Relaxed surfaces of Ta5Ge2As (I4/mcm)

Miller indices refer to the conventional cell with roughly a = 6.7 Å, c = 11.9 Å. A slab's termination, or an adsorbate's site, needn't be the most stable one. Unless it was free, the lattice is the bulk crystal's, which may come from another functional.

A (112) slab (6 As, 12 Ge and 30 Ta atoms), relaxed in RPBE with the first 16 atoms held:
48
Lattice="7.7197 0 0 0 9.4447 0 0 0 25.1254" pbc="T T F"
As 2.415 0 11.228
As 2.415 4.722 11.228
Ge 6.275 5.789 11.228
Ta 0.973 7.084 11.186
Ge 6.275 8.378 11.228
Ta 3.858 7.084 11.27
Ge 5.484 2.361 12.252
Ta 0.048 0.849 12.382
Ta 0.048 3.873 12.382
Ta 2.819 2.361 12.614
Ta 4.831 0 13.096
Ta 4.831 4.722 13.096
Ta 6.843 7.084 13.578
Ta 1.894 5.572 13.81
Ta 1.894 8.595 13.81
Ge 4.178 7.084 13.94
Ge 1.517 1.041 7.257
Ge 1.517 3.681 7.257
As 5.395 0.035 7.578
As 5.395 4.688 7.578
Ta 6.864 2.361 7.795
Ta 3.89 2.361 7.859
Ge 0.722 7.084 8.275
Ta 2.877 5.565 8.759
Ta 2.877 8.602 8.759
Ta 5.582 7.084 8.883
Ta 7.706 4.731 9.275
Ta 7.706 9.436 9.275
Ta 1.984 2.361 9.805
Ta 4.764 0.858 10.124
Ta 4.764 3.865 10.124
Ge 7.099 2.361 10.287
Ta 5.822 2.361 14.862
As 7.306 4.738 14.918
As 7.306 9.429 14.918
Ge 3.383 1.062 14.987
Ge 3.383 3.66 14.987
Ta 1.011 2.361 15.096
Ta 4.961 5.516 15.991
Ta 4.961 8.651 15.991
Ta 0.07 7.084 16.252
Ta 1.8 0.061 16.743
Ta 1.8 4.662 16.743
Ge 2.805 7.084 16.697
Ta 4.187 2.361 17.223
Ta 6.771 0.984 17.292
Ta 6.771 3.739 17.292
Ge 1.395 2.361 18.049

A (112) slab (6 As, 12 Ge and 30 Ta atoms), relaxed in RPBE with the first 23 atoms held:
48
Lattice="7.7197 0 0 0 9.4447 0 0 0 25.1254" pbc="T T F"
Ge 1.395 2.361 5.827
Ta 6.771 0.984 6.583
Ta 6.771 3.739 6.583
Ta 4.187 2.361 6.653
Ta 1.8 0.061 7.133
Ta 1.8 4.662 7.133
Ge 2.805 7.084 7.178
Ta 0.07 7.084 7.623
Ta 4.961 5.516 7.884
Ta 4.961 8.651 7.884
Ta 1.011 2.361 8.78
Ge 3.383 1.062 8.888
Ge 3.383 3.66 8.888
Ta 5.822 2.361 9.013
As 7.306 4.738 8.958
As 7.306 9.429 8.958
Ge 4.178 7.084 9.936
Ta 1.894 5.572 10.066
Ta 1.894 8.595 10.066
Ta 6.843 7.084 10.298
Ta 4.831 0 10.78
Ta 4.831 4.722 10.78
Ta 2.819 2.361 11.262
Ta 0.039 0.823 11.501
Ta 0.039 3.899 11.501
Ge 5.469 2.361 11.632
As 2.395 0.01 12.635
As 2.395 4.712 12.635
Ta 3.861 7.084 12.598
Ge 6.293 5.799 12.7
Ge 6.293 8.368 12.7
Ta 0.976 7.084 12.8
Ge 7.096 2.361 13.589
Ta 4.754 0.854 13.757
Ta 4.754 3.868 13.757
Ta 1.981 2.361 14.078
Ta 7.705 4.728 14.632
Ta 7.705 9.439 14.632
Ta 5.563 7.084 15.022
Ta 2.872 5.563 15.12
Ta 2.872 8.604 15.12
Ge 0.722 7.084 15.665
Ta 3.885 2.361 16.026
Ta 6.861 2.361 16.087
As 5.385 0.041 16.309
As 5.385 4.682 16.309
Ge 1.519 1.044 16.632
Ge 1.519 3.679 16.632

A (112) slab with O added as an adsorbate (6 As, 12 Ge, 1 O and 30 Ta atoms), relaxed in RPBE with the first 25 atoms held:
49
Lattice="7.7197 0 0 0 9.4447 0 0 0 25.1254" pbc="T T F"
Ge 1.517 1.041 6.007
Ge 1.517 3.681 6.007
As 5.395 0.035 6.328
As 5.395 4.688 6.328
Ta 6.864 2.361 6.545
Ta 3.89 2.361 6.609
Ge 0.722 7.084 7.025
Ta 2.877 5.565 7.509
Ta 2.877 8.602 7.509
Ta 5.582 7.084 7.633
Ta 7.706 4.731 8.025
Ta 7.706 9.436 8.025
Ta 1.984 2.361 8.555
Ta 4.764 0.858 8.874
Ta 4.764 3.865 8.874
Ge 7.099 2.361 9.037
Ta 0.973 7.084 9.936
As 2.415 0 9.978
As 2.415 4.722 9.978
Ge 6.275 5.789 9.978
Ta 3.858 7.084 10.02
Ge 6.275 8.378 9.978
Ge 5.484 2.361 11.002
Ta 0.048 0.849 11.132
Ta 0.048 3.873 11.132
Ta 2.825 2.361 11.381
Ta 4.804 4.735 11.839
Ta 4.804 9.433 11.839
Ta 6.816 7.084 12.327
Ta 1.898 5.595 12.593
Ta 1.898 8.573 12.593
Ge 4.099 7.084 12.772
Ta 5.809 2.361 13.641
Ge 3.373 1.06 13.735
Ge 3.373 3.662 13.736
As 7.304 4.745 13.665
As 7.304 9.422 13.665
Ta 0.997 2.362 13.86
Ta 4.957 5.508 14.747
Ta 4.957 8.66 14.747
Ta 0.049 7.084 15.03
Ta 1.788 0.061 15.498
Ta 1.789 4.662 15.498
Ge 2.806 7.084 15.511
Ta 4.095 2.361 16.004
Ta 6.772 0.945 16.055
Ta 6.772 3.778 16.055
Ge 1.415 2.362 16.79
O 5.727 2.36 17.205

A (112) slab (6 As, 12 Ge and 30 Ta atoms), relaxed in RPBE with the first 25 atoms held:
48
Lattice="7.7197 0 0 0 9.4447 0 0 0 25.1254" pbc="T T F"
Ge 1.517 1.041 6.007
Ge 1.517 3.681 6.007
As 5.395 0.035 6.328
As 5.395 4.688 6.328
Ta 6.864 2.361 6.545
Ta 3.89 2.361 6.609
Ge 0.722 7.084 7.025
Ta 2.877 5.565 7.509
Ta 2.877 8.602 7.509
Ta 5.582 7.084 7.633
Ta 7.706 4.731 8.025
Ta 7.706 9.436 8.025
Ta 1.984 2.361 8.555
Ta 4.764 0.858 8.874
Ta 4.764 3.865 8.874
Ge 7.099 2.361 9.037
Ta 0.973 7.084 9.936
As 2.415 0 9.978
As 2.415 4.722 9.978
Ge 6.275 5.789 9.978
Ta 3.858 7.084 10.02
Ge 6.275 8.378 9.978
Ge 5.484 2.361 11.002
Ta 0.048 0.849 11.132
Ta 0.048 3.873 11.132
Ta 2.819 2.361 11.388
Ta 4.804 4.734 11.841
Ta 4.804 9.433 11.841
Ta 6.814 7.084 12.322
Ta 1.897 5.595 12.595
Ta 1.897 8.573 12.595
Ge 4.102 7.084 12.784
Ta 5.809 2.361 13.611
Ge 3.373 1.061 13.75
As 7.294 4.741 13.669
As 7.294 9.426 13.669
Ge 3.373 3.662 13.75
Ta 1.001 2.362 13.856
Ta 4.955 5.505 14.765
Ta 4.954 8.663 14.765
Ta 0.073 7.084 15.009
Ta 1.789 0.059 15.506
Ta 1.79 4.664 15.506
Ge 2.805 7.084 15.506
Ta 6.768 0.986 16.049
Ta 4.186 2.361 15.981
Ta 6.768 3.737 16.049
Ge 1.396 2.362 16.809

A (213) slab (16 As, 32 Ge and 80 Ta atoms), relaxed in RPBE:
128
Lattice="14.9334 0 0 -2.9867 15.1478 0 0 0 24.5327" pbc="T T F"
As 11.792 12.54 7.528
Ta 11.94 15.041 7.607
Ge 10.645 0.667 8.014
Ge 7.061 0.76 8.114
Ge 2.055 1.35 8.06
Ge 9.235 8.229 8.064
Ge 5.563 8.336 8.103
As 8.93 4.232 8.163
As 7.546 11.822 8.16
Ge 0.336 8.681 8.413
Ta 4.584 5.86 8.532
Ta 3.163 13.372 8.504
Ge 13.05 1.221 8.62
Ta 0.013 3.122 8.62
Ge 11.756 8.626 8.643
Ta 2.983 8.331 8.707
Ta -1.601 10.818 8.681
Ta -0.69 13.7 8.688
Ta 4.516 0.71 8.771
Ta 6.411 3.546 8.85
Ta 1.143 6.082 8.793
Ta 4.981 11.109 8.831
Ta 11.371 3.26 8.932
Ta 10.107 10.812 8.859
Ta 9.535 13.668 8.883
As 13.376 5.195 8.988
Ta 10.788 6.096 8.969
Ta 7.372 6.49 9.083
Ta 5.906 14.058 9.062
Ta 2.901 3.653 9.299
Ta 1.402 11.176 9.268
Ta 8.929 1.845 9.743
Ta 7.457 9.446 9.672
Ta -2.942 15.109 10.384
Ta -1.458 7.505 10.457
As 1.445 13.565 10.511
Ge 4.758 2.397 10.71
As 2.997 5.971 10.672
Ge 3.295 9.989 10.669
Ge 1.122 2.389 10.811
Ta 8.99 4.815 10.848
Ge -0.384 9.984 10.813
Ta 7.535 12.44 10.803
Ta 6.453 0.295 10.908
Ta 11.436 0.252 10.853
Ta 9.925 7.834 10.876
Ta 4.995 7.894 10.92
Ta 13.413 2.615 11.028
Ta 11.933 10.144 11.045
Ta 5.506 5.036 11.166
Ta 0.407 5.051 11.236
Ta 4.026 12.616 11.161
Ta -1.094 12.663 11.193
Ta 2.941 0.51 11.335
Ta 1.442 8.087 11.256
Ge 9.317 10.367 11.272
Ge 10.788 2.767 11.354
Ge 7.205 2.9 11.387
Ge 5.756 10.498 11.355
Ta 11.927 5.325 11.524
Ta 10.471 12.894 11.453
As 7.455 6.895 11.767
As 5.958 14.492 11.764
Ta 1.501 11.104 12.246
Ta 2.979 3.537 12.287
As 13.455 0.149 12.769
As 11.958 7.745 12.765
Ta 7.486 9.315 13.008
Ta 8.942 1.746 13.08
Ge 12.208 11.741 13.145
Ge 13.658 4.142 13.178
Ge 8.626 11.874 13.178
Ta 1.539 14.131 13.198
Ta 5.574 1.978 13.34
Ge 10.096 4.273 13.26
Ta 3.038 6.553 13.277
Ta 4.074 9.59 13.296
Ta 0.454 2.024 13.372
Ta -1.026 9.605 13.366
Ta 7.48 4.496 13.487
Ta 6 12.026 13.504
Ta -0.515 6.747 13.613
Ta -1.973 14.346 13.625
Ta 11.879 2.201 13.73
Ge 4.864 4.656 13.72
Ta 9.489 6.807 13.657
Ta 10.424 9.825 13.685
Ge 3.358 12.251 13.722
Ta 7.978 14.389 13.679
Ge -0.278 12.243 13.823
Ge 1.185 4.651 13.864
As 1.483 8.669 13.861
As 3.035 1.076 14.022
Ta 5.938 7.136 14.075
Ta 4.435 14.679 14.149
Ta 10.485 12.795 14.79
Ta 11.956 5.194 14.86
Ta 1.579 10.987 15.234
Ta 3.078 3.464 15.265
Ta 13.507 0.583 15.471
Ta 12.041 8.15 15.45
As 6.037 9.445 15.545
Ta 9.878 0.972 15.65
Ta 8.625 8.544 15.564
Ta 8.042 11.38 15.601
Ta -0.501 3.531 15.701
Ta 9.307 3.829 15.674
Ta 3.337 8.559 15.74
Ta -1.931 11.094 15.683
Ta 5.17 0.941 15.844
Ta 1.497 6.31 15.826
Ta -0.036 13.931 15.762
Ta 6.081 3.822 15.851
Ge 7.658 6.014 15.889
Ta 4.467 11.519 15.913
Ge 6.363 13.419 15.912
Ta 1.317 1.268 16.029
Ta -0.104 8.78 16.001
Ge 4.144 5.96 16.119
As 11.867 2.819 16.372
Ge -1.083 6.304 16.429
As 10.483 10.409 16.37
Ge -2.581 13.88 16.419
Ge 10.178 6.412 16.469
Ge 2.425 13.29 16.472
Ge 8.768 13.974 16.519
Ta 4.487 14.747 16.925
As 7.622 2.101 17.004

A (213) slab with O added as an adsorbate (16 As, 32 Ge, 1 O and 80 Ta atoms), relaxed in RPBE with the first 65 atoms held:
129
Lattice="14.9334 0 0 -2.9867 15.1478 0 0 0 24.5327" pbc="T T F"
As 11.792 12.54 6.278
Ta 11.94 15.041 6.357
Ge 10.645 0.667 6.764
Ge 2.055 1.35 6.81
Ge 9.235 8.229 6.814
Ge 7.061 0.76 6.864
As 8.93 4.232 6.913
Ge 5.563 8.336 6.853
As 7.546 11.822 6.91
Ge 0.336 8.681 7.163
Ta 4.584 5.86 7.282
Ta 3.163 13.372 7.254
Ge 13.05 1.221 7.37
Ta 0.013 3.122 7.37
Ge 11.756 8.626 7.393
Ta -1.601 10.818 7.431
Ta -0.69 13.7 7.438
Ta 4.516 0.71 7.521
Ta 1.143 6.082 7.543
Ta 2.983 8.331 7.457
Ta 6.411 3.546 7.6
Ta 10.107 10.812 7.609
Ta 4.981 11.109 7.581
Ta 9.535 13.668 7.633
Ta 11.371 3.26 7.682
As 13.376 5.195 7.738
Ta 10.788 6.096 7.719
Ta 7.372 6.49 7.833
Ta 5.906 14.058 7.812
Ta 2.901 3.653 8.049
Ta 1.402 11.176 8.018
Ta 7.457 9.446 8.422
Ta 8.929 1.845 8.493
Ta -2.942 15.109 9.134
Ta -1.458 7.505 9.207
As 1.445 13.565 9.261
As 2.997 5.971 9.422
Ge 3.295 9.989 9.419
Ge 4.758 2.397 9.46
Ta 11.436 0.252 9.603
Ge 1.122 2.389 9.561
Ta 8.99 4.815 9.598
Ta 9.925 7.834 9.626
Ge -0.384 9.984 9.563
Ta 7.535 12.44 9.553
Ta 6.453 0.295 9.658
Ta 4.995 7.894 9.67
Ta 13.413 2.615 9.778
Ta 11.933 10.144 9.795
Ta 5.506 5.036 9.916
Ta 4.026 12.616 9.911
Ta -1.094 12.663 9.943
Ta 0.407 5.051 9.986
Ta 1.442 8.087 10.006
Ge 9.317 10.367 10.022
Ta 2.941 0.51 10.085
Ge 10.788 2.767 10.104
Ge 7.205 2.9 10.137
Ge 5.756 10.498 10.105
Ta 10.471 12.894 10.203
Ta 11.927 5.325 10.274
As 7.455 6.895 10.517
As 5.958 14.492 10.514
Ta 2.979 3.537 11.037
Ta 1.501 11.104 10.996
As 13.436 0.151 11.514
As 11.961 7.753 11.513
Ta 8.937 1.771 11.84
Ta 7.481 9.322 11.754
Ge 13.656 4.151 11.931
Ge 12.189 11.728 11.891
Ge 8.612 11.886 11.93
Ta 5.48 1.916 12.036
Ge 10.122 4.294 11.997
Ta 3.109 6.547 12.02
Ta 4.076 9.608 12.045
Ta 1.512 14.109 11.952
Ta 0.425 2.033 12.118
Ta -1.022 9.601 12.11
Ta 7.513 4.449 12.243
Ta 5.99 12.065 12.247
Ta -0.52 6.751 12.372
Ta 9.502 6.813 12.4
Ta 10.404 9.817 12.434
Ta -2.018 14.314 12.368
Ta 7.943 14.417 12.444
Ta 11.884 2.222 12.474
Ge 1.196 4.708 12.541
Ge -0.303 12.212 12.534
Ge 3.362 12.285 12.483
As 2.928 1.114 12.64
As 1.496 8.648 12.618
Ge 4.947 4.572 12.677
Ta 5.974 7.115 12.887
Ta 4.416 14.781 12.902
Ta 10.465 12.794 13.534
Ta 11.986 5.224 13.627
Ta 1.578 11.008 13.98
Ta 2.948 3.521 14.072
Ta 13.522 0.598 14.203
Ta 12.05 8.182 14.2
Ta 7.131 2.242 14.289
Ta 8.576 8.547 14.311
As 6.023 9.45 14.286
Ta 7.965 11.419 14.349
Ta -0.377 3.548 14.415
Ta 9.549 3.826 14.446
Ta -1.961 11.068 14.421
Ta 10.13 0.962 14.526
Ge 7.702 5.886 14.542
Ta 3.341 8.602 14.49
Ta -0.05 13.753 14.549
Ta 1.486 6.316 14.552
Ta 4.685 0.774 14.66
Ta 4.474 11.529 14.671
Ge 6.245 13.517 14.681
Ge 4.104 6.008 14.795
Ta -0.1 8.806 14.752
Ta 1.502 1.149 14.856
As 12.065 2.836 15.134
As 10.424 10.419 15.113
Ge -1.07 6.326 15.192
Ge 10.162 6.46 15.2
Ge 2.48 13.317 15.232
Ge -2.614 13.883 15.172
Ge 8.754 13.955 15.253
O 3.27 2.088 15.527
Ta 4.41 15.116 15.705
As 8.635 2.158 16.421

A (213) slab (16 As, 32 Ge and 80 Ta atoms), relaxed in RPBE with the first 65 atoms held:
128
Lattice="14.9334 0 0 -2.9867 15.1478 0 0 0 24.5327" pbc="T T F"
As 11.792 12.54 6.278
Ta 11.94 15.041 6.357
Ge 10.645 0.667 6.764
Ge 2.055 1.35 6.81
Ge 9.235 8.229 6.814
Ge 7.061 0.76 6.864
As 8.93 4.232 6.913
Ge 5.563 8.336 6.853
As 7.546 11.822 6.91
Ge 0.336 8.681 7.163
Ta 4.584 5.86 7.282
Ta 3.163 13.372 7.254
Ge 13.05 1.221 7.37
Ta 0.013 3.122 7.37
Ge 11.756 8.626 7.393
Ta -1.601 10.818 7.431
Ta -0.69 13.7 7.438
Ta 4.516 0.71 7.521
Ta 1.143 6.082 7.543
Ta 2.983 8.331 7.457
Ta 6.411 3.546 7.6
Ta 10.107 10.812 7.609
Ta 4.981 11.109 7.581
Ta 9.535 13.668 7.633
Ta 11.371 3.26 7.682
As 13.376 5.195 7.738
Ta 10.788 6.096 7.719
Ta 7.372 6.49 7.833
Ta 5.906 14.058 7.812
Ta 2.901 3.653 8.049
Ta 1.402 11.176 8.018
Ta 7.457 9.446 8.422
Ta 8.929 1.845 8.493
Ta -2.942 15.109 9.134
Ta -1.458 7.505 9.207
As 1.445 13.565 9.261
As 2.997 5.971 9.422
Ge 3.295 9.989 9.419
Ge 4.758 2.397 9.46
Ta 11.436 0.252 9.603
Ge 1.122 2.389 9.561
Ta 8.99 4.815 9.598
Ta 9.925 7.834 9.626
Ge -0.384 9.984 9.563
Ta 7.535 12.44 9.553
Ta 6.453 0.295 9.658
Ta 4.995 7.894 9.67
Ta 13.413 2.615 9.778
Ta 11.933 10.144 9.795
Ta 5.506 5.036 9.916
Ta 4.026 12.616 9.911
Ta -1.094 12.663 9.943
Ta 0.407 5.051 9.986
Ta 1.442 8.087 10.006
Ge 9.317 10.367 10.022
Ta 2.941 0.51 10.085
Ge 10.788 2.767 10.104
Ge 7.205 2.9 10.137
Ge 5.756 10.498 10.105
Ta 10.471 12.894 10.203
Ta 11.927 5.325 10.274
As 7.455 6.895 10.517
As 5.958 14.492 10.514
Ta 2.979 3.537 11.037
Ta 1.501 11.104 10.996
As 13.433 0.148 11.515
As 11.967 7.749 11.514
Ta 7.484 9.32 11.752
Ta 8.935 1.779 11.85
Ge 13.672 4.155 11.932
Ge 12.194 11.724 11.892
Ge 8.612 11.882 11.929
Ta 5.492 1.922 12.016
Ge 10.123 4.292 11.997
Ta 3.095 6.543 12.016
Ta 4.071 9.6 12.043
Ta 1.529 14.118 11.957
Ta 0.435 2.021 12.114
Ta -1.018 9.602 12.118
Ta 7.518 4.479 12.207
Ta 5.989 12.05 12.252
Ta -0.508 6.748 12.373
Ta 9.501 6.81 12.399
Ta 10.406 9.812 12.432
Ta -2.03 14.312 12.378
Ta 7.934 14.405 12.44
Ta 11.893 2.223 12.466
Ge 3.361 12.278 12.487
Ge 1.223 4.677 12.601
As 1.496 8.646 12.621
Ge -0.295 12.23 12.56
As 2.936 1.07 12.663
Ge 4.956 4.564 12.674
Ta 5.965 7.11 12.884
Ta 4.423 14.77 12.905
Ta 10.461 12.784 13.536
Ta 11.984 5.222 13.62
Ta 3.012 3.368 14.026
Ta 1.576 10.997 13.985
Ta 13.487 0.578 14.212
Ta 12.048 8.176 14.2
Ta 7.054 2.32 14.314
Ta 8.575 8.54 14.317
As 6.024 9.446 14.278
Ta 7.969 11.407 14.348
Ta -0.419 3.543 14.438
Ta 9.523 3.828 14.446
Ta -1.964 11.075 14.427
Ta 4.805 0.742 14.535
Ta 10.068 0.96 14.51
Ge 7.684 5.873 14.541
Ta 3.345 8.589 14.49
Ta 1.486 6.334 14.572
Ta -0.071 13.83 14.558
Ta 4.467 11.517 14.676
Ge 6.243 13.496 14.685
Ta 1.323 1.211 14.761
Ge 4.103 5.97 14.776
Ta -0.103 8.802 14.754
As 12.026 2.832 15.126
As 10.427 10.407 15.11
Ge -1.074 6.321 15.195
Ge 10.158 6.453 15.198
Ge 2.469 13.302 15.243
Ge -2.627 13.862 15.189
Ge 8.735 13.941 15.255
Ta 4.421 15.106 15.688
As 8.599 2.167 16.413
